Relaxed structures from a DFT study of these cases:
- the reaction pyridine → C5H4N* + H* (by C-H scission) on TiN(111), with a full layer of O in the places of the next N, and H on one O in three
- pyridine adsorbed on TiN(111), with a full layer of O in the places of the next N, and H on one O in three

They can include metastable forms and reference structures, such as a clean host or a free molecule. Learned potentials proposed many of the starting structures, and made any amorphous part.

A slab (C5H9N37O24Ti48), relaxed in r2SCAN+rVV10 with the first 48 atoms held:
123
Lattice="10.3475 0 0 -5.1737 8.9612 0 0 0 30" pbc="T T F"
O 1.725 0 6
O 6.898 0 6
O -0.862 1.494 6
O 4.312 1.494 6
O 1.725 2.987 6
O 6.898 2.987 6
O -0.862 4.481 6
O 4.312 4.481 6
O -3.449 5.974 6
O 1.725 5.974 6
O -0.862 7.468 6
O 4.312 7.468 6
Ti 3.449 0 6.95
Ti 8.623 0 6.95
Ti 0.862 1.494 6.95
Ti 6.036 1.494 6.95
Ti -1.725 2.987 6.95
Ti 3.449 2.987 6.95
Ti 0.862 4.481 6.95
Ti 6.036 4.481 6.95
Ti -1.725 5.974 6.95
Ti 3.449 5.974 6.95
Ti -4.312 7.468 6.95
Ti 0.862 7.468 6.95
N 0 0 8.17
N 5.174 0 8.17
N 2.587 1.494 8.17
N 7.761 1.494 8.17
N 0 2.987 8.17
N 5.174 2.987 8.17
N -2.587 4.481 8.17
N 2.587 4.481 8.17
N 0 5.974 8.17
N 5.174 5.974 8.17
N -2.587 7.468 8.17
N 2.587 7.468 8.17
Ti 1.725 0 9.389
Ti 6.898 0 9.389
Ti -0.862 1.494 9.389
Ti 4.312 1.494 9.389
Ti 1.725 2.987 9.389
Ti 6.898 2.987 9.389
Ti -0.862 4.481 9.389
Ti 4.312 4.481 9.389
Ti -3.449 5.974 9.389
Ti 1.725 5.974 9.389
Ti -0.862 7.468 9.389
Ti 4.312 7.468 9.389
N 0.859 1.497 10.612
N 6.034 1.497 10.613
N -1.719 2.987 10.613
N 3.454 2.987 10.613
N 0.861 4.477 10.613
N 6.033 4.477 10.612
N -1.728 5.976 10.612
N 3.448 5.977 10.613
N -4.309 7.466 10.613
N 0.866 7.467 10.611
N -1.728 8.957 10.612
N 3.447 8.957 10.61
Ti 2.584 1.494 11.833
Ti 7.76 1.494 11.833
Ti 2.588 4.479 11.836
Ti 7.759 4.477 11.836
Ti -0.004 5.972 11.83
Ti 5.172 5.973 11.84
Ti -0.003 8.96 11.829
Ti 5.172 8.96 11.833
Ti 0.003 2.989 11.852
Ti 5.176 2.986 11.851
Ti -2.589 7.467 11.85
Ti 2.59 7.467 11.852
N -0.857 1.499 13.068
N 4.316 1.505 13.065
N 1.712 2.986 13.067
N 6.885 2.986 13.068
N -0.857 4.467 13.067
N 4.315 4.474 13.075
N -3.443 5.983 13.07
N 1.733 5.98 13.063
N -0.876 7.466 13.064
N 4.299 7.464 13.07
N -3.443 8.948 13.067
N 1.731 8.953 13.059
Ti 3.494 0.071 14.247
Ti 0.904 1.419 14.245
Ti 6.077 1.42 14.242
Ti 3.367 2.99 14.247
Ti 8.541 2.98 14.245
Ti 0.902 4.55 14.244
Ti -1.682 5.9 14.248
Ti 0.797 7.465 14.233
Ti 8.659 0.047 14.255
Ti 6.079 4.549 14.252
Ti 3.483 5.918 14.277
Ti 5.954 7.467 14.251
O 0 0.002 15.272
O 2.588 1.489 15.271
O 7.759 1.489 15.273
O -2.584 4.477 15.274
O 2.582 4.477 15.275
O 0 5.974 15.269
O 5.178 5.97 15.274
O -0.001 8.958 15.262
O 0.001 2.984 15.38
O 5.173 2.98 15.381
O -2.583 7.468 15.381
O 2.582 7.47 15.363
H 0.015 2.973 16.341
H 5.159 2.956 16.343
H -2.572 7.49 16.343
H 2.383 7.581 16.355
H 7.665 0.913 17.708
H 0.498 6.283 17.722
N 1.579 8.031 17.711
C 6.777 0.371 18.013
C 0.489 7.325 18.02
C 5.718 1.015 18.635
C -0.618 7.888 18.64
C 4.581 0.281 18.944
H 5.786 2.072 18.864
H -1.479 7.274 18.872
H 3.728 0.757 19.413

A slab (C5H9N37O24Ti48), relaxed in r2SCAN+rVV10 with the first 48 atoms held:
123
Lattice="10.3475 0 0 -5.1737 8.9612 0 0 0 30" pbc="T T F"
O 1.725 0 6
O 6.898 0 6
O -0.862 1.494 6
O 4.312 1.494 6
O 1.725 2.987 6
O 6.898 2.987 6
O -0.862 4.481 6
O 4.312 4.481 6
O -3.449 5.974 6
O 1.725 5.974 6
O -0.862 7.468 6
O 4.312 7.468 6
Ti 3.449 0 6.95
Ti 8.623 0 6.95
Ti 0.862 1.494 6.95
Ti 6.036 1.494 6.95
Ti -1.725 2.987 6.95
Ti 3.449 2.987 6.95
Ti 0.862 4.481 6.95
Ti 6.036 4.481 6.95
Ti -1.725 5.974 6.95
Ti 3.449 5.974 6.95
Ti -4.312 7.468 6.95
Ti 0.862 7.468 6.95
N 0 0 8.17
N 5.174 0 8.17
N 2.587 1.494 8.17
N 7.761 1.494 8.17
N 0 2.987 8.17
N 5.174 2.987 8.17
N -2.587 4.481 8.17
N 2.587 4.481 8.17
N 0 5.974 8.17
N 5.174 5.974 8.17
N -2.587 7.468 8.17
N 2.587 7.468 8.17
Ti 1.725 0 9.389
Ti 6.898 0 9.389
Ti -0.862 1.494 9.389
Ti 4.312 1.494 9.389
Ti 1.725 2.987 9.389
Ti 6.898 2.987 9.389
Ti -0.862 4.481 9.389
Ti 4.312 4.481 9.389
Ti -3.449 5.974 9.389
Ti 1.725 5.974 9.389
Ti -0.862 7.468 9.389
Ti 4.312 7.468 9.389
N 0.86 1.496 10.612
N 6.034 1.498 10.612
N -1.721 2.987 10.613
N 3.454 2.987 10.612
N 0.86 4.476 10.612
N 6.034 4.478 10.613
N -1.727 5.977 10.612
N 3.448 5.977 10.613
N -4.308 7.467 10.613
N 0.866 7.466 10.611
N -1.727 8.957 10.611
N 3.447 8.957 10.613
Ti 5.176 0 11.828
Ti 2.586 1.494 11.829
Ti 7.76 1.493 11.833
Ti -2.585 4.479 11.835
Ti 2.587 4.479 11.835
Ti 0.001 5.972 11.832
Ti 5.172 5.974 11.837
Ti 5.172 8.96 11.834
Ti 0.001 2.985 11.851
Ti 5.174 2.989 11.851
Ti -2.588 7.466 11.852
Ti 2.585 7.466 11.851
N -0.858 1.504 13.067
N 4.317 1.503 13.063
N 1.711 2.987 13.066
N 6.883 2.986 13.068
N -0.859 4.472 13.07
N 4.317 4.467 13.069
N -3.446 5.982 13.07
N 1.731 5.983 13.067
N -0.872 7.463 13.059
N 4.304 7.467 13.072
N -3.449 8.949 13.061
N 1.732 8.949 13.065
Ti 3.478 0.052 14.231
Ti 8.666 0.068 14.247
Ti 0.903 1.421 14.243
Ti 6.075 1.417 14.247
Ti 3.365 2.984 14.248
Ti 8.538 2.985 14.246
Ti 0.899 4.553 14.247
Ti 3.489 5.9 14.246
Ti 0.778 7.467 14.242
Ti 6.076 4.549 14.256
Ti -1.698 5.915 14.26
Ti 5.971 7.464 14.272
O 0.001 0.002 15.278
O 2.585 1.488 15.265
O 7.758 1.489 15.271
O 2.584 4.477 15.272
O 7.762 4.475 15.272
O -0.001 5.976 15.279
O 5.168 5.971 15.272
O -0.004 8.958 15.262
O -0.002 2.986 15.38
O 5.17 2.976 15.384
O -2.586 7.464 15.354
O 2.586 7.467 15.379
H 5.166 2.946 16.346
H -0.02 2.992 16.341
H 2.606 7.467 16.341
H -2.417 7.621 16.354
H -0.221 6.93 17.631
H 1.92 0.732 17.739
N -1.801 8.243 17.688
C 2.933 0.491 18.041
C -0.545 7.902 17.991
C 3.726 1.407 18.718
C 0.312 8.748 18.676
H 1.324 8.435 18.9
C 5.028 1.047 19.038
H 3.332 2.383 18.97
H 5.68 1.742 19.556

A slab (C5H9N37O24Ti48), relaxed in r2SCAN+rVV10 with the first 48 atoms held:
123
Lattice="10.3475 0 0 -5.1737 8.9612 0 0 0 30" pbc="T T F"
O 1.725 0 6
O 6.898 0 6
O -0.862 1.494 6
O 4.312 1.494 6
O 1.725 2.987 6
O 6.898 2.987 6
O -0.862 4.481 6
O 4.312 4.481 6
O -3.449 5.974 6
O 1.725 5.974 6
O -0.862 7.468 6
O 4.312 7.468 6
Ti 3.449 0 6.95
Ti 8.623 0 6.95
Ti 0.862 1.494 6.95
Ti 6.036 1.494 6.95
Ti -1.725 2.987 6.95
Ti 3.449 2.987 6.95
Ti 0.862 4.481 6.95
Ti 6.036 4.481 6.95
Ti -1.725 5.974 6.95
Ti 3.449 5.974 6.95
Ti -4.312 7.468 6.95
Ti 0.862 7.468 6.95
N 0 0 8.17
N 5.174 0 8.17
N 2.587 1.494 8.17
N 7.761 1.494 8.17
N 0 2.987 8.17
N 5.174 2.987 8.17
N -2.587 4.481 8.17
N 2.587 4.481 8.17
N 0 5.974 8.17
N 5.174 5.974 8.17
N -2.587 7.468 8.17
N 2.587 7.468 8.17
Ti 1.725 0 9.389
Ti 6.898 0 9.389
Ti -0.862 1.494 9.389
Ti 4.312 1.494 9.389
Ti 1.725 2.987 9.389
Ti 6.898 2.987 9.389
Ti -0.862 4.481 9.389
Ti 4.312 4.481 9.389
Ti -3.449 5.974 9.389
Ti 1.725 5.974 9.389
Ti -0.862 7.468 9.389
Ti 4.312 7.468 9.389
N 0.86 1.496 10.613
N 6.034 1.498 10.612
N -1.72 2.986 10.612
N 3.454 2.988 10.612
N 0.86 4.476 10.612
N 6.034 4.477 10.612
N -1.726 5.977 10.61
N 3.447 5.977 10.614
N -4.309 7.467 10.611
N 0.866 7.467 10.612
N -1.727 8.958 10.61
N 3.446 8.957 10.613
Ti 5.176 0.001 11.83
Ti 2.587 1.495 11.83
Ti 7.758 1.493 11.835
Ti -2.585 4.477 11.83
Ti 2.586 4.478 11.836
Ti 0.002 5.971 11.831
Ti 5.171 5.975 11.833
Ti -2.588 7.467 11.85
Ti 5.172 8.959 11.834
Ti 0.002 2.986 11.852
Ti 5.174 2.989 11.852
Ti 2.583 7.468 11.852
N -0.858 1.503 13.067
N 4.316 1.503 13.066
N 1.711 2.987 13.069
N 6.884 2.985 13.068
N -0.858 4.47 13.067
N 4.316 4.468 13.068
N -3.448 5.983 13.062
N 1.73 5.983 13.069
N -0.871 7.466 13.056
N 4.303 7.466 13.072
N -3.448 8.949 13.061
N 1.73 8.948 13.069
Ti 3.476 0.051 14.237
Ti 8.665 0.07 14.248
Ti 0.905 1.421 14.244
Ti 6.073 1.416 14.248
Ti 3.365 2.983 14.248
Ti 8.538 2.988 14.247
Ti 0.898 4.554 14.249
Ti 6.078 4.551 14.245
Ti -1.699 5.918 14.244
Ti 3.49 5.901 14.247
Ti 0.774 7.467 14.25
Ti 5.972 7.466 14.272
O 10.345 0 15.273
O 2.589 1.487 15.279
O 7.758 1.492 15.272
O -2.584 4.481 15.276
O 2.584 4.477 15.274
O -0.008 5.974 15.276
O 5.171 5.97 15.271
O -2.588 7.465 15.329
O -0.009 8.958 15.274
O -0.002 2.983 15.38
O 5.174 2.986 15.381
O 2.585 7.466 15.378
H 0.001 2.96 16.341
H 5.196 3.007 16.341
H 2.594 7.466 16.34
H -2.372 7.508 16.35
H 3.264 0.716 17.631
N -1.753 7.633 17.719
H -1.464 5.606 17.85
C -1.477 8.851 18.188
C -1.224 6.561 18.308
C 4.504 0.081 19.299
C -0.405 6.664 19.422
H 4.708 1.082 19.658
H 0.009 5.774 19.878
C -0.128 7.928 19.927
H 0.511 8.044 20.794

A slab (C5H9N37O24Ti48), relaxed in r2SCAN+rVV10 with the first 48 atoms held:
123
Lattice="10.3475 0 0 -5.1737 8.9612 0 0 0 30" pbc="T T F"
O 1.725 0 6
O 6.898 0 6
O -0.862 1.494 6
O 4.312 1.494 6
O 1.725 2.987 6
O 6.898 2.987 6
O -0.862 4.481 6
O 4.312 4.481 6
O -3.449 5.974 6
O 1.725 5.974 6
O -0.862 7.468 6
O 4.312 7.468 6
Ti 3.449 0 6.95
Ti 8.623 0 6.95
Ti 0.862 1.494 6.95
Ti 6.036 1.494 6.95
Ti -1.725 2.987 6.95
Ti 3.449 2.987 6.95
Ti 0.862 4.481 6.95
Ti 6.036 4.481 6.95
Ti -1.725 5.974 6.95
Ti 3.449 5.974 6.95
Ti -4.312 7.468 6.95
Ti 0.862 7.468 6.95
N 0 0 8.17
N 5.174 0 8.17
N 2.587 1.494 8.17
N 7.761 1.494 8.17
N 0 2.987 8.17
N 5.174 2.987 8.17
N -2.587 4.481 8.17
N 2.587 4.481 8.17
N 0 5.974 8.17
N 5.174 5.974 8.17
N -2.587 7.468 8.17
N 2.587 7.468 8.17
Ti 1.725 0 9.389
Ti 6.898 0 9.389
Ti -0.862 1.494 9.389
Ti 4.312 1.494 9.389
Ti 1.725 2.987 9.389
Ti 6.898 2.987 9.389
Ti -0.862 4.481 9.389
Ti 4.312 4.481 9.389
Ti -3.449 5.974 9.389
Ti 1.725 5.974 9.389
Ti -0.862 7.468 9.389
Ti 4.312 7.468 9.389
N 0.86 1.496 10.612
N 6.034 1.498 10.612
N -1.72 2.986 10.613
N 3.454 2.987 10.612
N 0.86 4.475 10.612
N 6.034 4.478 10.613
N -1.726 5.977 10.611
N 3.447 5.977 10.613
N -4.308 7.467 10.611
N 0.866 7.467 10.612
N -1.727 8.958 10.611
N 3.446 8.956 10.613
Ti 5.176 0.001 11.829
Ti 10.345 -0.001 11.833
Ti 2.587 1.495 11.83
Ti 7.76 1.492 11.835
Ti -2.585 4.478 11.833
Ti 2.586 4.479 11.835
Ti 0.001 5.971 11.831
Ti 5.171 5.975 11.834
Ti 0.001 2.985 11.852
Ti 5.174 2.988 11.851
Ti -2.588 7.466 11.851
Ti 2.584 7.467 11.852
N -0.858 1.503 13.067
N 4.317 1.503 13.066
N 1.711 2.987 13.068
N 6.883 2.984 13.068
N -0.859 4.472 13.07
N 4.317 4.467 13.069
N -3.445 5.981 13.066
N 1.731 5.983 13.068
N -0.872 7.463 13.059
N 4.303 7.466 13.071
N -3.449 8.95 13.06
N 1.732 8.949 13.067
Ti 3.478 0.051 14.235
Ti 8.668 0.068 14.248
Ti 0.904 1.42 14.244
Ti 6.074 1.416 14.249
Ti 3.363 2.981 14.249
Ti 8.538 2.984 14.245
Ti 0.899 4.553 14.247
Ti 6.078 4.551 14.249
Ti 3.49 5.899 14.246
Ti 0.777 7.467 14.244
Ti -1.699 5.917 14.261
Ti 5.973 7.463 14.266
O 0.004 0 15.282
O 2.586 1.485 15.272
O 7.759 1.489 15.273
O 2.584 4.477 15.274
O 7.76 4.475 15.271
O -0.003 5.977 15.283
O 5.17 5.971 15.271
O -2.591 7.461 15.335
O -0.006 8.955 15.27
O -0.003 2.986 15.38
O 5.173 2.984 15.38
O 2.585 7.465 15.38
H -0.023 3.002 16.341
H 5.181 2.995 16.342
H 2.601 7.463 16.341
H -2.462 7.646 16.354
H 1.461 0.484 17.718
H -0.297 7.177 17.658
N -2.051 8.242 17.686
C 2.449 0.337 18.144
C -0.806 8.022 18.112
C -0.192 8.841 19.047
C 2.988 1.207 19.078
H 2.416 2.06 19.419
H 0.822 8.637 19.366
C 4.277 0.971 19.537
H 4.733 1.638 20.259

A slab (C5H9N37O24Ti48), relaxed in r2SCAN+rVV10 with the first 48 atoms held:
123
Lattice="10.3475 0 0 -5.1737 8.9612 0 0 0 30" pbc="T T F"
O 1.725 0 6
O 6.898 0 6
O -0.862 1.494 6
O 4.312 1.494 6
O 1.725 2.987 6
O 6.898 2.987 6
O -0.862 4.481 6
O 4.312 4.481 6
O -3.449 5.974 6
O 1.725 5.974 6
O -0.862 7.468 6
O 4.312 7.468 6
Ti 3.449 0 6.95
Ti 8.623 0 6.95
Ti 0.862 1.494 6.95
Ti 6.036 1.494 6.95
Ti -1.725 2.987 6.95
Ti 3.449 2.987 6.95
Ti 0.862 4.481 6.95
Ti 6.036 4.481 6.95
Ti -1.725 5.974 6.95
Ti 3.449 5.974 6.95
Ti -4.312 7.468 6.95
Ti 0.862 7.468 6.95
N 0 0 8.17
N 5.174 0 8.17
N 2.587 1.494 8.17
N 7.761 1.494 8.17
N 0 2.987 8.17
N 5.174 2.987 8.17
N -2.587 4.481 8.17
N 2.587 4.481 8.17
N 0 5.974 8.17
N 5.174 5.974 8.17
N -2.587 7.468 8.17
N 2.587 7.468 8.17
Ti 1.725 0 9.389
Ti 6.898 0 9.389
Ti -0.862 1.494 9.389
Ti 4.312 1.494 9.389
Ti 1.725 2.987 9.389
Ti 6.898 2.987 9.389
Ti -0.862 4.481 9.389
Ti 4.312 4.481 9.389
Ti -3.449 5.974 9.389
Ti 1.725 5.974 9.389
Ti -0.862 7.468 9.389
Ti 4.312 7.468 9.389
N 0.86 1.498 10.611
N 6.034 1.497 10.614
N -1.72 2.987 10.613
N 3.452 2.987 10.611
N 0.86 4.477 10.614
N 6.034 4.476 10.611
N -1.726 5.975 10.613
N 3.446 5.978 10.614
N -4.306 7.466 10.611
N 0.866 7.466 10.614
N -1.726 8.957 10.613
N 3.446 8.957 10.61
Ti 2.586 1.493 11.831
Ti 7.758 1.491 11.833
Ti 2.587 4.48 11.836
Ti 7.759 4.476 11.835
Ti -0.001 5.972 11.838
Ti 5.173 5.974 11.834
Ti 0.001 8.96 11.835
Ti 5.174 8.956 11.827
Ti 0 2.988 11.853
Ti 5.171 2.989 11.85
Ti -2.585 7.466 11.85
Ti 2.588 7.471 11.85
N -0.86 1.5 13.059
N 4.317 1.504 13.066
N 1.713 2.992 13.064
N 6.888 2.985 13.068
N -0.856 4.47 13.069
N 4.318 4.469 13.067
N -3.443 5.984 13.067
N 1.727 5.979 13.073
N -0.876 7.467 13.07
N 4.297 7.466 13.065
N -3.443 8.949 13.063
N 1.73 8.948 13.068
Ti 3.488 0.073 14.249
Ti 8.664 0.068 14.244
Ti 0.894 1.438 14.233
Ti 6.081 1.423 14.245
Ti 3.367 2.987 14.244
Ti 6.077 4.551 14.246
Ti 3.487 5.9 14.247
Ti 5.951 7.471 14.246
Ti 8.56 2.991 14.255
Ti 0.892 4.534 14.275
Ti -1.685 5.899 14.252
Ti 0.778 7.466 14.25
O -0.001 0 15.263
O 5.171 0.001 15.274
O 2.584 1.491 15.269
O 7.762 1.49 15.275
O 2.589 4.476 15.276
O 7.755 4.477 15.272
O -0.002 5.977 15.273
O 5.174 5.974 15.271
O -0.003 2.981 15.36
O 5.173 2.987 15.38
O -2.593 7.469 15.381
O 2.59 7.468 15.382
H 5.178 3 16.342
H -2.615 7.47 16.343
H 2.603 7.46 16.343
H 0.006 2.753 16.355
H 8.377 1.577 17.694
N 0.068 1.849 17.706
H 2.121 1.93 17.725
C 9.32 1.149 18.015
C 1.261 1.345 18.028
C 1.409 0.123 18.668
C 4.201 8.886 18.663
H 3.286 8.356 18.901
H -2.775 8.715 18.907
C 5.443 8.357 18.987
H 5.523 7.393 19.474

A slab (C5H9N37O24Ti48), relaxed in r2SCAN+rVV10 with the first 48 atoms held:
123
Lattice="10.3475 0 0 -5.1737 8.9612 0 0 0 30" pbc="T T F"
O 1.725 0 6
O 6.898 0 6
O -0.862 1.494 6
O 4.312 1.494 6
O 1.725 2.987 6
O 6.898 2.987 6
O -0.862 4.481 6
O 4.312 4.481 6
O -3.449 5.974 6
O 1.725 5.974 6
O -0.862 7.468 6
O 4.312 7.468 6
Ti 3.449 0 6.95
Ti 8.623 0 6.95
Ti 0.862 1.494 6.95
Ti 6.036 1.494 6.95
Ti -1.725 2.987 6.95
Ti 3.449 2.987 6.95
Ti 0.862 4.481 6.95
Ti 6.036 4.481 6.95
Ti -1.725 5.974 6.95
Ti 3.449 5.974 6.95
Ti -4.312 7.468 6.95
Ti 0.862 7.468 6.95
N 0 0 8.17
N 5.174 0 8.17
N 2.587 1.494 8.17
N 7.761 1.494 8.17
N 0 2.987 8.17
N 5.174 2.987 8.17
N -2.587 4.481 8.17
N 2.587 4.481 8.17
N 0 5.974 8.17
N 5.174 5.974 8.17
N -2.587 7.468 8.17
N 2.587 7.468 8.17
Ti 1.725 0 9.389
Ti 6.898 0 9.389
Ti -0.862 1.494 9.389
Ti 4.312 1.494 9.389
Ti 1.725 2.987 9.389
Ti 6.898 2.987 9.389
Ti -0.862 4.481 9.389
Ti 4.312 4.481 9.389
Ti -3.449 5.974 9.389
Ti 1.725 5.974 9.389
Ti -0.862 7.468 9.389
Ti 4.312 7.468 9.389
N 0.861 1.496 10.613
N 6.033 1.497 10.613
N -1.719 2.986 10.611
N 3.453 2.986 10.613
N 0.861 4.475 10.611
N 6.033 4.477 10.611
N -1.727 5.978 10.611
N 3.446 5.978 10.613
N -4.308 7.467 10.612
N 0.866 7.468 10.611
N -1.727 8.958 10.612
N 3.447 8.957 10.612
Ti 2.587 1.491 11.837
Ti 7.76 1.492 11.833
Ti 2.587 4.478 11.835
Ti 7.761 4.476 11.828
Ti 0.001 5.972 11.829
Ti 5.17 5.972 11.832
Ti 2.584 7.469 11.85
Ti 0 8.96 11.834
Ti 5.174 8.958 11.835
Ti 0.002 2.986 11.85
Ti 5.174 2.99 11.851
Ti -2.587 7.469 11.851
N -0.856 1.504 13.068
N 4.314 1.498 13.072
N 1.71 2.987 13.069
N 6.884 2.985 13.065
N -0.856 4.468 13.062
N 4.317 4.468 13.068
N -3.449 5.982 13.059
N 1.731 5.983 13.066
N -0.873 7.471 13.062
N 4.302 7.467 13.069
N 1.731 8.949 13.066
N -3.443 8.951 13.07
Ti 8.663 0.071 14.246
Ti 6.074 1.419 14.246
Ti 3.365 2.987 14.248
Ti 8.538 2.99 14.246
Ti 0.901 4.552 14.248
Ti 6.078 4.55 14.244
Ti -1.693 5.919 14.23
Ti 3.494 5.904 14.246
Ti 0.78 7.466 14.243
Ti 3.478 0.055 14.274
Ti 0.902 1.422 14.253
Ti 5.972 7.473 14.26
O 2.587 1.496 15.272
O 7.76 1.493 15.27
O -2.587 4.482 15.262
O 2.584 4.482 15.273
O -0.004 5.973 15.265
O 5.177 5.971 15.278
O 0.001 8.955 15.277
O 5.167 8.959 15.271
O -0.007 2.991 15.382
O 5.174 2.986 15.381
O -2.591 7.464 15.355
O 2.587 7.468 15.38
H -0.029 3.01 16.344
H 5.172 2.966 16.342
H 2.605 7.481 16.341
H -2.551 7.241 16.353
H 6.07 5.716 17.677
N -2.334 6.385 17.697
H -0.339 6.875 17.717
C 7.076 5.487 18.014
C -1.066 6.132 18.025
C 7.368 4.312 18.689
C -0.681 4.973 18.686
H 6.578 3.612 18.931
H 0.363 4.804 18.918
C -1.658 4.046 19.022
H -1.394 3.127 19.531

A slab (C5H9N37O24Ti48), relaxed in r2SCAN+rVV10 with the first 48 atoms held:
123
Lattice="10.3475 0 0 -5.1737 8.9612 0 0 0 30" pbc="T T F"
O 1.725 0 6
O 6.898 0 6
O -0.862 1.494 6
O 4.311 1.494 6
O 1.725 2.987 6
O 6.898 2.987 6
O -0.862 4.481 6
O 4.311 4.481 6
O -3.449 5.974 6
O 1.725 5.974 6
O -0.862 7.468 6
O 4.312 7.468 6
Ti 3.449 0 6.95
Ti 8.623 0 6.95
Ti 0.862 1.494 6.95
Ti 6.036 1.494 6.95
Ti -1.725 2.987 6.95
Ti 3.449 2.987 6.95
Ti 0.862 4.481 6.95
Ti 6.036 4.481 6.95
Ti -1.725 5.974 6.95
Ti 3.449 5.974 6.95
Ti -4.311 7.468 6.95
Ti 0.862 7.468 6.95
N 0 0 8.169
N 5.174 0 8.169
N 2.587 1.494 8.169
N 7.761 1.494 8.169
N 0 2.987 8.169
N 5.174 2.987 8.169
N -2.587 4.481 8.169
N 2.587 4.481 8.169
N 0 5.974 8.169
N 5.174 5.974 8.169
N -2.587 7.468 8.169
N 2.587 7.468 8.169
Ti 1.725 0 9.389
Ti 6.898 0 9.389
Ti -0.862 1.494 9.389
Ti 4.311 1.494 9.389
Ti 1.725 2.987 9.389
Ti 6.898 2.987 9.389
Ti -0.862 4.481 9.389
Ti 4.311 4.481 9.389
Ti -3.449 5.974 9.389
Ti 1.725 5.974 9.389
Ti -0.862 7.468 9.389
Ti 4.312 7.468 9.389
N 0.864 1.495 10.615
N 6.038 1.498 10.615
N -1.723 2.988 10.616
N 3.455 2.985 10.614
N 0.859 4.473 10.613
N 6.031 4.479 10.612
N -1.73 5.977 10.612
N 3.444 5.973 10.612
N -4.31 7.472 10.616
N 0.863 7.462 10.612
N -1.723 8.956 10.612
N 3.447 8.958 10.615
Ti -0.008 0.012 11.848
Ti 2.59 1.484 11.846
Ti 7.771 1.493 11.84
Ti 2.583 4.473 11.842
Ti -0.004 5.968 11.834
Ti 5.169 5.982 11.84
Ti 0.014 8.96 11.843
Ti -0.008 2.969 11.868
Ti 5.184 2.984 11.858
Ti 7.748 4.479 11.851
Ti -2.596 7.471 11.854
Ti 2.585 7.469 11.855
N -0.858 1.5 13.087
N 4.309 1.502 13.06
N 1.715 2.993 13.06
N 6.888 2.982 13.08
N -0.852 4.473 13.057
N 4.316 4.472 13.076
N -3.438 5.971 13.056
N 1.733 5.987 13.071
N -0.876 7.469 13.071
N 4.304 7.456 13.061
N 1.716 8.95 13.057
N -3.446 8.951 13.079
Ti 3.443 8.954 14.149
Ti 5.994 1.431 14.2
Ti 0.937 1.484 14.211
Ti 8.583 3.04 14.2
Ti 0.904 4.552 14.245
Ti -1.688 5.905 14.244
Ti 6.004 7.403 14.202
Ti 3.496 0.065 14.259
Ti 3.367 2.984 14.25
Ti 6.065 4.556 14.253
Ti 3.48 5.902 14.276
Ti 0.786 7.454 14.26
O 2.587 1.487 15.292
O -2.589 4.486 15.284
O 2.584 4.473 15.282
O -0.007 5.968 15.277
O 5.172 5.977 15.294
O 0.01 8.96 15.29
O -0.002 2.992 15.401
O 5.171 2.979 15.395
O -2.581 7.461 15.393
O 2.582 7.464 15.357
O 5.162 8.946 15.396
O 7.782 1.463 15.517
H 2.618 7.836 16.278
H 5.093 2.959 16.354
H 0.056 3.094 16.356
H -2.526 7.422 16.352
H 5.089 8.878 16.353
C 7.734 1.396 16.86
H 7.457 3.509 17.123
N 7.892 0.189 17.414
C 7.535 2.552 17.627
C 7.828 0.081 18.746
C 7.477 2.418 19.002
H 2.777 8.039 19.141
C 7.619 1.16 19.584
H 7.325 3.295 19.619
H 7.573 1.021 20.655
